Relaxed structures from a DFT study of W on Co's site at the basal ⟨a⟩ edge dislocation in Co (P63/mmc)

They can include metastable forms and reference structures, such as a clean host or a free molecule. Learned potentials proposed many of the starting structures, and made any amorphous part.

The defect in the dipole's cell (Co743W, net moment 1229.6 μB), relaxed in RPBE with the first 500 atoms held:
744
Lattice="39.1538 0 0 0.0682 24.4975 2.1788 0 0 8.7151" pbc="T T T"
Co 9.427 5.296 0.511
Co 12.111 5.293 0.528
Co 4.012 5.225 0.642
Co 6.728 5.303 0.561
Co 14.832 5.261 0.603
Co 19.924 0.987 0.742
Co 38.115 0.956 0.746
Co 1.569 1.085 0.725
Co 17.309 1.12 0.718
Co 4.181 1.202 0.7
Co 14.694 1.227 0.691
Co 6.795 1.272 0.68
Co 9.428 1.291 0.673
Co 12.07 1.279 0.676
Co 25.227 4.828 0.71
Co 27.77 4.785 0.712
Co 30.311 4.782 0.713
Co 32.853 4.818 0.712
Co 22.678 4.904 0.705
Co 35.397 4.888 0.71
Co 20.113 5.01 0.694
Co 37.952 4.985 0.704
Co 1.378 5.101 0.686
Co 17.511 5.135 0.667
Co 27.724 0.73 0.791
Co 30.327 0.726 0.792
Co 25.126 0.775 0.777
Co 32.924 0.762 0.779
Co 35.516 0.841 0.763
Co 22.529 0.862 0.76
Co 5.88 9.446 0.857
Co 10.704 9.447 0.927
Co 8.297 9.457 0.914
Co 13.114 9.45 0.887
Co 8.098 3.301 1.234
Co 10.758 3.294 1.22
Co 2.815 3.167 1.345
Co 16.056 3.208 1.316
Co 5.452 3.277 1.287
Co 13.414 3.287 1.257
Co 29.032 2.748 1.447
Co 23.881 2.838 1.432
Co 26.457 2.773 1.443
Co 31.605 2.765 1.446
Co 34.178 2.823 1.438
Co 21.295 2.939 1.408
Co 36.756 2.914 1.421
Co 0.197 3.033 1.391
Co 18.688 3.068 1.37
Co 31.555 6.834 1.409
Co 34.058 6.886 1.416
Co 36.555 6.968 1.428
Co 39.034 7.077 1.449
Co 36.426 11.074 1.426
Co 36.335 15.195 1.408
Co 19.091 7.109 1.463
Co 2.326 7.209 1.496
Co 16.668 7.256 1.538
Co 38.873 11.199 1.466
Co 2.159 11.333 1.507
Co 38.774 15.333 1.453
Co 2.073 15.455 1.482
Co 4.541 15.55 1.504
Co 7.018 15.61 1.521
Co 9.498 15.634 1.53
Co 11.977 15.621 1.527
Co 14.454 15.571 1.511
Co 4.726 7.351 1.606
Co 4.603 11.448 1.552
Co 7.053 11.51 1.598
Co 9.497 11.519 1.625
Co 11.937 11.513 1.614
Co 14.385 11.471 1.573
Co 7.105 7.394 1.748
Co 14.284 7.38 1.679
Co 9.499 7.357 1.81
Co 11.901 7.366 1.789
Co 8.084 5.301 2.708
Co 10.768 5.293 2.689
Co 13.466 5.29 2.739
Co 2.685 5.163 2.847
Co 16.184 5.202 2.819
Co 5.364 5.279 2.782
Co 34.017 8.931 2.846
Co 36.408 13.135 2.837
Co 36.248 17.255 2.838
Co 23.828 0.813 2.948
Co 21.228 0.921 2.93
Co 36.815 0.895 2.934
Co 0.264 1.021 2.915
Co 2.875 1.147 2.892
Co 18.617 1.054 2.909
Co 5.487 1.244 2.867
Co 16.001 1.18 2.883
Co 8.109 1.286 2.854
Co 10.75 1.288 2.852
Co 13.384 1.26 2.861
Co 26.499 4.802 2.89
Co 29.041 4.779 2.891
Co 31.582 4.795 2.891
Co 34.124 4.849 2.89
Co 23.953 4.862 2.887
Co 36.673 4.933 2.886
Co 0.084 5.042 2.875
Co 21.398 4.954 2.88
Co 18.818 5.07 2.862
Co 36.488 9.019 2.867
Co 38.945 9.135 2.894
Co 2.234 9.27 2.934
Co 38.848 13.268 2.879
Co 2.138 13.397 2.919
Co 38.682 17.392 2.898
Co 2 17.507 2.923
Co 4.494 17.596 2.936
Co 14.507 17.618 2.94
Co 6.996 17.656 2.944
Co 9.501 17.681 2.947
Co 12.005 17.668 2.946
Co 1.774 21.559 2.94
Co 17.234 21.588 2.938
Co 4.356 21.657 2.92
Co 6.929 21.723 2.91
Co 12.077 21.736 2.91
Co 14.652 21.68 2.919
Co 9.502 21.751 2.907
Co 26.424 0.747 2.964
Co 29.026 0.724 2.973
Co 31.626 0.739 2.966
Co 34.22 0.796 2.95
Co 16.754 9.315 2.956
Co 4.665 9.403 2.997
Co 14.325 9.43 3.032
Co 4.591 13.5 2.958
Co 14.402 13.522 2.971
Co 7.047 13.562 2.987
Co 9.499 13.581 2.998
Co 11.949 13.57 2.994
Co 35.703 21.3 3.024
Co 38.328 21.434 2.974
Co 9.501 9.449 3.107
Co 7.091 9.462 3.068
Co 11.908 9.45 3.091
Co 6.774 3.299 3.437
Co 9.428 3.297 3.399
Co 12.088 3.293 3.412
Co 1.503 3.099 3.549
Co 17.375 3.14 3.523
Co 4.133 3.23 3.496
Co 14.736 3.26 3.465
Co 25.169 2.801 3.617
Co 27.744 2.755 3.625
Co 30.319 2.752 3.626
Co 32.892 2.789 3.622
Co 22.59 2.884 3.6
Co 35.466 2.864 3.609
Co 19.995 3.001 3.57
Co 38.051 2.971 3.586
Co 32.807 6.855 3.591
Co 35.308 6.923 3.6
Co 37.798 7.02 3.615
Co 1.109 7.141 3.646
Co 35.2 11.022 3.585
Co 37.65 11.134 3.625
Co 37.553 15.265 3.612
Co 0.845 15.397 3.647
Co 3.142 19.59 3.646
Co 15.861 19.616 3.647
Co 5.689 19.667 3.643
Co 8.231 19.712 3.642
Co 10.772 19.718 3.642
Co 13.314 19.685 3.644
Co 36.955 23.383 3.635
Co 0.411 23.512 3.613
Co 18.601 23.545 3.607
Co 3.012 23.633 3.595
Co 5.606 23.722 3.579
Co 13.402 23.739 3.573
Co 15.998 23.662 3.589
Co 8.2 23.768 3.565
Co 10.802 23.773 3.561
Co 17.873 7.18 3.671
Co 3.531 7.281 3.721
Co 0.939 11.266 3.665
Co 3.38 11.396 3.708
Co 15.61 11.429 3.727
Co 3.305 15.506 3.672
Co 5.779 15.585 3.692
Co 8.258 15.627 3.706
Co 10.738 15.632 3.709
Co 13.216 15.601 3.699
Co 37.147 19.369 3.677
Co 0.583 19.487 3.654
Co 31.726 23.219 3.678
Co 34.343 23.275 3.661
Co 15.473 7.331 3.782
Co 5.828 11.487 3.755
Co 8.277 11.519 3.794
Co 10.717 11.517 3.803
Co 13.16 11.499 3.775
Co 5.916 7.396 3.861
Co 13.095 7.382 3.925
Co 8.299 7.373 3.97
Co 10.701 7.354 3.988
Co 6.728 5.302 4.919
Co 9.427 5.296 4.868
Co 12.111 5.294 4.886
Co 14.694 1.227 5.049
Co 6.795 1.272 5.037
Co 9.428 1.291 5.031
Co 12.07 1.279 5.034
Co 1.378 5.101 5.043
Co 17.511 5.135 5.024
Co 4.011 5.226 4.999
Co 14.831 5.261 4.96
Co 35.254 8.971 5.035
Co 37.628 13.2 5.037
Co 27.724 0.73 5.149
Co 25.126 0.775 5.135
Co 32.924 0.762 5.137
Co 35.516 0.841 5.121
Co 22.529 0.862 5.118
Co 19.924 0.987 5.099
Co 38.115 0.956 5.104
Co 1.569 1.085 5.083
Co 17.309 1.12 5.075
Co 4.181 1.202 5.058
Co 25.227 4.828 5.067
Co 27.77 4.785 5.07
Co 30.311 4.782 5.07
Co 32.853 4.818 5.07
Co 22.678 4.904 5.063
Co 35.397 4.888 5.068
Co 20.113 5.01 5.052
Co 37.952 4.985 5.061
Co 37.719 9.074 5.058
Co 1.014 9.201 5.09
Co 3.45 9.34 5.14
Co 0.915 13.334 5.078
Co 3.363 13.453 5.117
Co 37.459 17.326 5.054
Co 0.76 17.452 5.092
Co 3.245 17.555 5.109
Co 5.744 17.63 5.119
Co 13.257 17.647 5.123
Co 8.248 17.673 5.125
Co 10.753 17.679 5.126
Co 0.477 21.499 5.134
Co 3.067 21.612 5.108
Co 15.941 21.639 5.106
Co 5.642 21.695 5.093
Co 8.215 21.742 5.087
Co 10.789 21.749 5.087
Co 13.364 21.713 5.092
Co 30.327 0.726 5.15
Co 5.88 9.446 5.214
Co 15.539 9.382 5.171
Co 13.114 9.45 5.245
Co 5.819 13.536 5.153
Co 8.274 13.576 5.174
Co 10.724 13.579 5.176
Co 13.175 13.552 5.164
Co 34.384 21.243 5.232
Co 37.018 21.367 5.176
Co 10.704 9.447 5.285
Co 8.297 9.457 5.272
Co 5.452 3.278 5.645
Co 8.099 3.301 5.591
Co 10.759 3.294 5.577
Co 13.414 3.287 5.615
Co 0.197 3.033 5.748
Co 18.688 3.068 5.727
Co 2.815 3.167 5.703
Co 16.056 3.208 5.674
Co 6.902 23.75 5.75
Co 9.5 23.775 5.739
Co 12.103 23.761 5.744
Co 29.031 2.748 5.805
Co 23.881 2.838 5.789
Co 26.457 2.773 5.801
Co 31.605 2.765 5.803
Co 34.178 2.823 5.795
Co 21.295 2.939 5.766
Co 36.756 2.914 5.778
Co 31.555 6.834 5.767
Co 34.058 6.886 5.774
Co 36.555 6.968 5.786
Co 19.091 7.109 5.82
Co 39.034 7.077 5.806
Co 36.426 11.074 5.784
Co 38.873 11.199 5.823
Co 36.335 15.195 5.766
Co 38.774 15.333 5.81
Co 2.073 15.455 5.839
Co 38.447 19.429 5.842
Co 1.865 19.542 5.828
Co 4.416 19.633 5.823
Co 6.96 19.694 5.821
Co 9.501 19.72 5.82
Co 12.043 19.706 5.822
Co 14.587 19.655 5.824
Co 33.036 23.24 5.85
Co 35.649 23.324 5.827
Co 38.261 23.447 5.803
Co 19.906 23.478 5.797
Co 1.712 23.575 5.783
Co 17.298 23.608 5.777
Co 4.309 23.683 5.766
Co 14.7 23.706 5.76
Co 2.326 7.209 5.854
Co 16.668 7.256 5.895
Co 2.159 11.333 5.865
Co 4.603 11.448 5.91
Co 14.385 11.471 5.93
Co 4.541 15.55 5.861
Co 7.018 15.61 5.879
Co 9.498 15.634 5.888
Co 11.977 15.621 5.884
Co 14.454 15.571 5.869
Co 35.831 19.305 5.878
Co 4.726 7.352 5.964
Co 14.284 7.38 6.036
Co 7.053 11.51 5.956
Co 9.497 11.519 5.982
Co 11.937 11.513 5.972
Co 7.105 7.393 6.106
Co 11.901 7.366 6.147
Co 9.498 7.357 6.167
Co 10.768 5.293 7.047
Co 5.364 5.28 7.14
Co 8.084 5.301 7.065
Co 13.467 5.29 7.097
Co 2.875 1.147 7.249
Co 5.487 1.244 7.225
Co 16.001 1.18 7.24
Co 8.109 1.286 7.211
Co 10.75 1.288 7.21
Co 13.385 1.26 7.218
Co 26.499 4.802 7.247
Co 29.041 4.779 7.249
Co 31.582 4.795 7.249
Co 34.124 4.849 7.248
Co 23.953 4.862 7.244
Co 36.673 4.933 7.244
Co 0.084 5.042 7.233
Co 21.398 4.954 7.237
Co 18.818 5.07 7.22
Co 2.685 5.163 7.205
Co 16.184 5.202 7.176
Co 34.017 8.931 7.204
Co 36.488 9.019 7.225
Co 36.408 13.135 7.194
Co 38.848 13.268 7.237
Co 36.248 17.255 7.195
Co 26.424 0.747 7.322
Co 29.026 0.724 7.33
Co 31.626 0.739 7.323
Co 23.828 0.813 7.305
Co 34.22 0.796 7.308
Co 21.228 0.921 7.288
Co 36.815 0.895 7.292
Co 0.264 1.021 7.273
Co 18.617 1.054 7.266
Co 38.945 9.135 7.252
Co 2.234 9.27 7.291
Co 16.754 9.314 7.314
Co 2.138 13.397 7.276
Co 4.591 13.5 7.315
Co 14.402 13.522 7.328
Co 7.047 13.562 7.345
Co 38.682 17.392 7.256
Co 2 17.507 7.28
Co 4.494 17.596 7.293
Co 14.507 17.618 7.297
Co 6.996 17.656 7.302
Co 9.501 17.681 7.305
Co 12.005 17.668 7.304
Co 38.328 21.434 7.332
Co 1.774 21.558 7.298
Co 17.234 21.588 7.296
Co 4.356 21.658 7.278
Co 6.929 21.723 7.268
Co 12.077 21.736 7.267
Co 14.652 21.68 7.276
Co 9.502 21.751 7.265
Co 4.665 9.403 7.354
Co 14.325 9.43 7.389
Co 7.091 9.461 7.426
Co 11.908 9.45 7.449
Co 9.499 13.581 7.356
Co 11.949 13.57 7.351
Co 35.703 21.3 7.382
Co 9.501 9.449 7.464
Co 6.773 3.299 7.794
Co 9.428 3.296 7.756
Co 12.088 3.293 7.769
Co 14.736 3.26 7.823
Co 19.995 3.001 7.927
Co 38.051 2.971 7.944
Co 1.503 3.099 7.906
Co 17.375 3.14 7.881
Co 4.133 3.23 7.853
Co 32.807 6.855 7.948
Co 35.2 11.022 7.943
Co 5.605 23.722 7.937
Co 13.402 23.739 7.93
Co 15.998 23.662 7.947
Co 8.2 23.768 7.922
Co 10.802 23.773 7.919
Co 25.169 2.801 7.975
Co 27.744 2.755 7.982
Co 30.319 2.752 7.983
Co 32.892 2.789 7.979
Co 22.59 2.884 7.958
Co 35.466 2.864 7.967
Co 35.308 6.923 7.958
Co 37.798 7.02 7.973
Co 1.109 7.141 8.003
Co 17.873 7.18 8.028
Co 37.65 11.134 7.982
Co 0.939 11.266 8.022
Co 37.553 15.265 7.969
Co 0.845 15.397 8.005
Co 3.305 15.506 8.03
Co 5.779 15.585 8.049
Co 37.147 19.368 8.035
Co 0.583 19.487 8.012
Co 3.142 19.59 8.003
Co 15.861 19.616 8.005
Co 5.689 19.667 8
Co 8.231 19.712 7.999
Co 10.772 19.718 8
Co 13.314 19.685 8.001
Co 31.726 23.219 8.035
Co 34.343 23.275 8.018
Co 36.955 23.383 7.993
Co 0.411 23.512 7.971
Co 18.601 23.545 7.965
Co 3.012 23.633 7.953
Co 3.531 7.281 8.078
Co 15.473 7.33 8.139
Co 3.38 11.396 8.066
Co 15.61 11.429 8.085
Co 5.828 11.487 8.112
Co 13.16 11.5 8.132
Co 8.258 15.627 8.063
Co 10.738 15.632 8.067
Co 13.216 15.601 8.056
Co 5.916 7.397 8.218
Co 8.276 11.519 8.152
Co 10.717 11.517 8.16
Co 8.298 7.372 8.327
Co 10.701 7.354 8.346
Co 13.095 7.382 8.282
Co 35.254 8.971 9.392
Co 37.719 9.074 9.416
Co 1.014 9.201 9.448
Co 37.628 13.2 9.395
Co 0.915 13.334 9.435
Co 37.459 17.326 9.411
Co 0.76 17.452 9.449
Co 5.642 21.695 9.45
Co 8.215 21.742 9.444
Co 10.789 21.749 9.444
Co 13.364 21.713 9.449
Co 3.45 9.34 9.498
Co 15.539 9.382 9.529
Co 3.363 13.453 9.475
Co 5.819 13.536 9.511
Co 8.274 13.576 9.531
Co 10.724 13.579 9.534
Co 13.175 13.551 9.521
Co 3.245 17.555 9.466
Co 5.744 17.63 9.477
Co 13.257 17.647 9.48
Co 8.248 17.673 9.482
Co 10.753 17.679 9.484
Co 37.018 21.367 9.533
Co 0.477 21.499 9.492
Co 3.066 21.612 9.465
Co 15.941 21.639 9.463
Co 34.384 21.243 9.589
Co 1.712 23.575 10.14
Co 17.298 23.608 10.134
Co 4.309 23.683 10.124
Co 6.902 23.75 10.108
Co 14.7 23.706 10.117
Co 9.5 23.776 10.097
Co 12.103 23.761 10.102
Co 35.831 19.305 10.236
Co 38.447 19.429 10.2
Co 1.865 19.542 10.185
Co 4.416 19.632 10.18
Co 6.96 19.694 10.178
Co 9.501 19.72 10.178
Co 12.043 19.706 10.179
Co 14.587 19.655 10.181
Co 33.036 23.24 10.207
Co 35.649 23.324 10.184
Co 38.261 23.447 10.16
Co 19.906 23.478 10.154
Co 26.547 6.84 1.41
Co 29.051 6.816 1.407
Co 24.045 6.897 1.417
Co 21.555 6.986 1.431
Co 26.614 10.924 1.359
Co 29.065 10.917 1.358
Co 31.517 10.927 1.363
Co 24.162 10.984 1.385
Co 33.972 10.979 1.388
Co 21.711 11.094 1.434
Co 21.795 15.217 1.407
Co 19.268 11.23 1.477
Co 16.83 11.37 1.524
Co 19.364 15.363 1.454
Co 16.917 15.484 1.487
Co 29.085 17.143 2.543
Co 31.483 17.119 2.579
Co 26.687 17.185 2.575
Co 26.654 12.96 2.738
Co 29.085 12.978 2.731
Co 31.521 12.979 2.745
Co 33.86 17.12 2.709
Co 24.275 17.154 2.701
Co 24.105 8.946 2.848
Co 26.581 8.887 2.832
Co 29.06 8.863 2.823
Co 31.54 8.878 2.83
Co 24.154 13.014 2.783
Co 33.967 13.028 2.789
Co 21.72 13.151 2.838
Co 21.889 17.277 2.836
Co 21.637 9.037 2.87
Co 19.187 9.166 2.904
Co 19.288 13.297 2.883
Co 16.849 13.428 2.929
Co 19.462 17.422 2.897
Co 16.996 17.536 2.925
Co 22.462 21.322 3.029
Co 19.835 21.464 2.974
Co 25.1 21.229 3.087
Co 27.761 21.215 3.132
Co 30.412 21.199 3.13
Co 33.064 21.208 3.083
Co 30.307 15.045 3.432
Co 27.922 15.051 3.424
Co 27.846 10.915 3.542
Co 30.293 10.917 3.537
Co 32.704 15.041 3.48
W 25.455 15.053 3.493
Co 27.798 6.824 3.587
Co 30.303 6.821 3.587
Co 22.799 6.939 3.602
Co 25.295 6.864 3.591
Co 20.319 7.045 3.623
Co 32.746 10.947 3.553
Co 22.929 11.031 3.595
Co 25.388 10.971 3.555
Co 20.485 11.158 3.633
Co 22.975 15.141 3.553
Co 35.125 15.126 3.555
Co 20.569 15.293 3.614
Co 21.213 23.409 3.631
Co 18.049 11.302 3.679
Co 18.139 15.427 3.652
Co 15.685 15.532 3.679
Co 34.491 19.245 3.731
Co 23.676 19.265 3.747
Co 21.011 19.396 3.68
Co 18.42 19.518 3.656
Co 26.449 23.231 3.676
Co 29.091 23.211 3.683
Co 23.828 23.298 3.657
Co 26.393 19.236 3.815
Co 29.078 19.202 3.85
Co 31.767 19.196 3.812
Co 27.868 17.116 4.733
Co 30.277 17.136 4.73
Co 32.667 17.1 4.813
Co 27.844 12.997 4.909
Co 30.293 12.976 4.911
Co 32.739 12.998 4.945
Co 25.486 17.197 4.852
Co 25.342 8.911 5.018
Co 27.82 8.87 5.005
Co 30.298 8.868 5.005
Co 32.778 8.9 5.016
Co 22.869 8.985 5.039
Co 25.402 12.979 4.983
Co 22.964 13.105 4.992
Co 35.188 13.075 4.992
Co 20.513 13.224 5.038
Co 23.105 17.178 4.952
Co 35.048 17.183 4.96
Co 20.412 9.101 5.065
Co 17.97 9.24 5.106
Co 18.074 13.367 5.085
Co 15.627 13.48 5.13
Co 20.691 17.355 5.052
Co 18.237 17.482 5.093
Co 15.754 17.58 5.112
Co 18.532 21.529 5.133
Co 23.778 21.271 5.235
Co 21.146 21.392 5.178
Co 26.431 21.221 5.296
Co 29.082 21.201 5.317
Co 31.741 21.197 5.289
Co 29.089 15.049 5.605
Co 31.492 15.038 5.631
Co 26.62 10.929 5.727
Co 29.067 10.923 5.713
Co 31.518 10.928 5.721
Co 33.972 10.979 5.746
Co 24.226 15.104 5.731
Co 26.685 15.051 5.673
Co 33.909 15.071 5.695
Co 26.546 6.84 5.767
Co 29.05 6.816 5.765
Co 24.046 6.898 5.774
Co 21.555 6.987 5.789
Co 24.155 10.983 5.754
Co 21.709 11.102 5.789
Co 19.268 11.231 5.835
Co 21.798 15.214 5.765
Co 19.366 15.363 5.814
Co 16.918 15.484 5.845
Co 19.712 19.458 5.844
Co 17.139 19.57 5.829
Co 25.136 23.257 5.848
Co 22.519 23.35 5.823
Co 16.83 11.37 5.882
Co 22.33 19.322 5.879
Co 27.77 23.218 5.86
Co 30.41 23.209 5.859
Co 27.734 19.198 6.018
Co 30.42 19.2 6.014
Co 33.131 19.203 5.951
Co 25.023 19.266 5.978
Co 29.079 17.145 6.898
Co 31.479 17.117 6.938
Co 26.681 17.117 6.964
Co 26.634 12.993 7.117
Co 29.074 12.979 7.085
Co 31.515 12.981 7.103
Co 33.965 13.029 7.147
Co 33.858 17.12 7.066
Co 24.296 17.163 7.077
Co 24.105 8.943 7.208
Co 26.58 8.886 7.191
Co 29.059 8.864 7.18
Co 31.539 8.879 7.188
Co 21.638 9.04 7.228
Co 24.175 13.045 7.159
Co 21.732 13.157 7.194
Co 19.293 13.298 7.241
Co 21.901 17.278 7.189
Co 19.188 9.167 7.262
Co 16.851 13.428 7.287
Co 19.468 17.421 7.255
Co 16.997 17.535 7.282
Co 19.835 21.463 7.332
Co 33.064 21.208 7.44
Co 22.46 21.324 7.382
Co 25.103 21.235 7.455
Co 27.752 21.202 7.488
Co 30.415 21.2 7.485
Co 27.887 15.05 7.8
Co 30.289 15.046 7.789
Co 32.697 15.042 7.837
Co 25.456 15.055 7.845
Co 27.798 6.824 7.944
Co 30.302 6.821 7.944
Co 25.295 6.862 7.948
Co 27.843 10.922 7.896
Co 30.291 10.918 7.894
Co 32.744 10.948 7.91
Co 22.933 11.038 7.947
Co 25.388 10.966 7.912
Co 35.122 15.126 7.912
Co 23.015 15.152 7.908
Co 22.798 6.939 7.959
Co 20.319 7.045 7.98
Co 20.488 11.161 7.99
Co 18.05 11.303 8.036
Co 20.586 15.292 7.97
Co 18.145 15.427 8.009
Co 15.687 15.532 8.036
Co 21.013 19.395 8.037
Co 18.421 19.517 8.014
Co 26.453 23.232 8.034
Co 29.089 23.209 8.038
Co 23.826 23.296 8.016
Co 21.213 23.41 7.989
Co 34.491 19.244 8.089
Co 23.662 19.276 8.104
Co 26.387 19.202 8.18
Co 29.082 19.206 8.2
Co 31.77 19.196 8.168
Co 27.88 17.146 9.096
Co 30.283 17.136 9.086
Co 25.481 17.096 9.191
Co 32.671 17.101 9.171
Co 25.405 13.02 9.321
Co 27.857 12.981 9.271
Co 30.295 12.976 9.268
Co 32.741 12.997 9.301
Co 22.947 13.092 9.348
Co 35.188 13.075 9.349
Co 23.093 17.204 9.314
Co 35.049 17.182 9.318
Co 25.342 8.907 9.375
Co 27.822 8.868 9.363
Co 30.3 8.867 9.361
Co 32.779 8.9 9.373
Co 22.868 8.985 9.396
Co 20.41 9.099 9.421
Co 20.51 13.225 9.396
Co 18.072 13.366 9.442
Co 20.687 17.353 9.408
Co 18.234 17.482 9.45
Co 17.969 9.239 9.463
Co 15.626 13.48 9.488
Co 15.753 17.581 9.469
Co 21.146 21.392 9.535
Co 18.532 21.529 9.491
Co 31.742 21.198 9.646
Co 23.781 21.265 9.598
Co 26.428 21.212 9.651
Co 29.091 21.21 9.669
Co 31.494 15.038 9.986
Co 24.217 15.089 10.019
Co 26.688 15.06 9.966
Co 29.092 15.051 9.962
Co 33.91 15.071 10.052
Co 22.331 19.33 10.247
Co 19.711 19.459 10.201
Co 17.138 19.571 10.187
Co 27.769 23.217 10.216
Co 30.411 23.212 10.218
Co 22.52 23.348 10.182
Co 25.138 23.257 10.204
Co 25.04 19.223 10.317
Co 33.13 19.204 10.31
Co 27.756 19.225 10.368
Co 30.424 19.202 10.373
